Relaxed structures: F-43m CuI(110) on I-42d CuAlS2(110)

3 cells of CuI(110) on 2 of CuAlS2(110), with [1-1-2] along [1-10]; the film is strained by +1.8% and +0.8% in the plane and −1.0% along its normal. The learned potential PET-MAD placed the film on the substrate, for up to three pairs of terminations. DFT then relaxed up to 6 Å on each side of the interface, with the rest of the substrate held and the rest of the film rigid, and the same atoms of each slab alone.

The interface (20 Al, 47 Cu, 27 I and 40 S atoms), relaxed in r2SCAN+rVV10:
134
Lattice="4.3384 6.0726 0 -8.5 6.0726 0 0 0 50.4" pbc="T T F"
S -7.418 5.329 7.069
S -0.998 5.329 7.069
S -3.199 2.352 7.442
S -5.279 8.424 7.442
Al -1.331 3.421 7.99
Cu -5.635 6.247 7.98
Cu 0.784 6.247 7.98
Al -3.411 9.493 7.99
Cu -1.886 5.835 9.09
Cu -3.966 11.908 9.09
S 0.036 2.184 9.25
Al 2.129 3.019 9.271
S -4.165 5.283 9.342
S 2.254 5.283 9.342
S -2.045 8.257 9.25
Al 0.048 9.092 9.271
Cu -1.04 3.022 11.096
Al -5.267 6.083 11.137
Al 1.153 6.083 11.137
S -5.289 8.342 11.136
S 1.13 8.342 11.136
Cu -3.121 9.095 11.096
S -7.402 5.323 11.166
S -0.983 5.323 11.166
Al 0 0 13.009
S 0.008 2.257 13.034
Cu -4.25 3.036 13.009
Cu 2.169 3.036 13.009
S -4.214 5.333 12.985
S 2.205 5.333 12.985
Al -2.081 6.073 13.009
S -2.073 8.33 13.034
S -3.173 2.297 14.899
Al -1.04 3.036 14.875
S -1.033 5.293 14.85
Cu -5.29 6.073 14.875
Cu 1.129 6.073 14.875
S -5.254 8.37 14.899
Al -3.121 9.109 14.875
S -3.114 11.366 14.85
Cu 0 0 16.741
S 0.036 2.297 16.716
Al -4.25 3.036 16.741
Al 2.169 3.036 16.741
Cu -2.081 6.073 16.741
S -2.045 8.37 16.716
S -4.242 5.293 16.765
S 2.177 5.293 16.765
Cu -1.04 3.036 18.607
S -7.423 5.333 18.631
S -1.004 5.333 18.631
Al -5.29 6.073 18.607
Al 1.129 6.073 18.607
S -5.283 8.33 18.582
S 1.136 8.33 18.582
Cu -3.121 9.109 18.607
S -2.044 8.335 20.444
Al 0.005 0.019 20.462
S -0.014 2.273 20.463
Cu -4.219 3.037 20.509
Cu 2.145 3.038 20.462
S -4.203 5.34 20.484
S 2.205 5.339 20.477
Al -2.068 6.082 20.471
S -7.349 5.301 22.246
Al -3.151 9.118 22.242
Al -1.046 3.059 22.318
S -0.996 5.32 22.317
S -5.265 8.329 22.333
S -3.182 2.277 22.432
Cu -5.125 6.015 22.532
Cu 1.23 6.046 22.469
Cu -2.527 6.163 23.72
Cu 4.057 6.215 23.669
S 0.059 2.328 24.096
Al 2.118 3.15 24.061
S -2.23 8.367 24.104
Al -0.116 9.069 24.157
S 2.202 5.315 24.423
S -4.316 5.167 24.534
I -4.92 8.277 26.336
Cu 2.014 6.102 26.47
Cu -5.072 5.387 26.623
I 0.095 7.907 26.571
I -0.512 1.765 27.269
Cu -6.684 7.026 27.664
Cu -4.335 3.602 28.46
I -2.473 5.337 28.483
I -2.375 10.772 28.61
Cu -5.485 8.972 28.744
I 1.631 5.006 28.803
Cu -0.603 3.675 28.977
Cu -6.633 6.607 30.422
Cu -2.251 6.594 30.715
I -0.185 8.198 30.72
Cu 1.891 6.658 30.788
I -4.489 8.039 30.848
I -0.281 1.978 30.951
Cu -4.534 3.633 32.867
Cu -0.254 3.633 32.867
I -6.671 5.125 32.866
I -2.391 5.125 32.866
I 1.888 5.125 32.866
Cu -4.475 9.705 32.867
I -0.281 2.088 34.96
Cu -6.644 6.669 34.961
Cu -2.364 6.669 34.961
Cu 1.915 6.669 34.961
I -4.502 8.161 34.96
I -0.222 8.161 34.96
Cu -4.534 3.633 37.055
Cu -0.254 3.633 37.055
I -6.671 5.125 37.055
I -2.391 5.125 37.055
I 1.888 5.125 37.055
Cu -4.475 9.705 37.055
I -0.283 1.993 39.063
I -4.504 8.065 39.063
I -0.225 8.065 39.063
Cu -6.671 6.616 39.325
Cu -2.391 6.616 39.325
Cu 1.888 6.616 39.325
I -6.526 4.888 41.197
I -2.246 4.888 41.197
I 2.033 4.888 41.197
Cu -4.264 3.289 41.308
Cu 0.015 3.289 41.308
Cu -4.205 9.361 41.308
Cu -6.924 7.288 42.084
Cu -2.645 7.288 42.084
Cu 1.635 7.288 42.084
I -0.533 1.882 43.349
I -4.753 7.955 43.349
I -0.474 7.955 43.349

The strained slab of F-43m CuI(110) alone (27 Cu and 27 I atoms), relaxed in r2SCAN+rVV10:
54
Lattice="4.3384 6.0726 0 -8.5 6.0726 0 0 0 30.24" pbc="T T F"
I -0.51 1.886 6.734
I -4.731 7.958 6.734
I -0.451 7.958 6.733
Cu -6.899 7.276 7.992
Cu -2.62 7.276 7.992
Cu 1.66 7.276 7.992
Cu -4.222 3.281 8.773
Cu 0.057 3.281 8.773
Cu -4.163 9.354 8.773
I -6.495 4.888 8.886
I -2.216 4.888 8.886
I 2.064 4.888 8.886
Cu -6.653 6.617 10.755
Cu -2.373 6.617 10.755
Cu 1.906 6.617 10.755
I -0.268 1.998 11.018
I -4.489 8.07 11.018
I -0.209 8.07 11.018
Cu -4.516 3.64 13.024
Cu -0.237 3.64 13.024
I -6.654 5.132 13.024
I -2.374 5.132 13.024
I 1.905 5.132 13.024
Cu -4.458 9.713 13.024
I -0.264 2.096 15.118
Cu -6.627 6.676 15.119
Cu -2.347 6.676 15.119
Cu 1.932 6.676 15.119
I -4.485 8.168 15.118
I -0.205 8.168 15.118
Cu -4.516 3.64 17.213
Cu -0.237 3.64 17.213
I -6.654 5.132 17.212
I -2.374 5.132 17.212
I 1.905 5.132 17.212
Cu -4.458 9.713 17.213
I -0.266 2 19.221
I -4.487 8.072 19.221
I -0.208 8.072 19.221
Cu -6.653 6.624 19.483
Cu -2.374 6.624 19.483
Cu 1.906 6.624 19.483
I -6.509 4.895 21.355
I -2.229 4.895 21.355
I 2.05 4.895 21.355
Cu -4.247 3.296 21.465
Cu 0.032 3.296 21.465
Cu -4.188 9.369 21.465
Cu -6.907 7.295 22.242
Cu -2.627 7.295 22.242
Cu 1.652 7.295 22.242
I -0.515 1.89 23.507
I -4.736 7.962 23.507
I -0.457 7.962 23.507
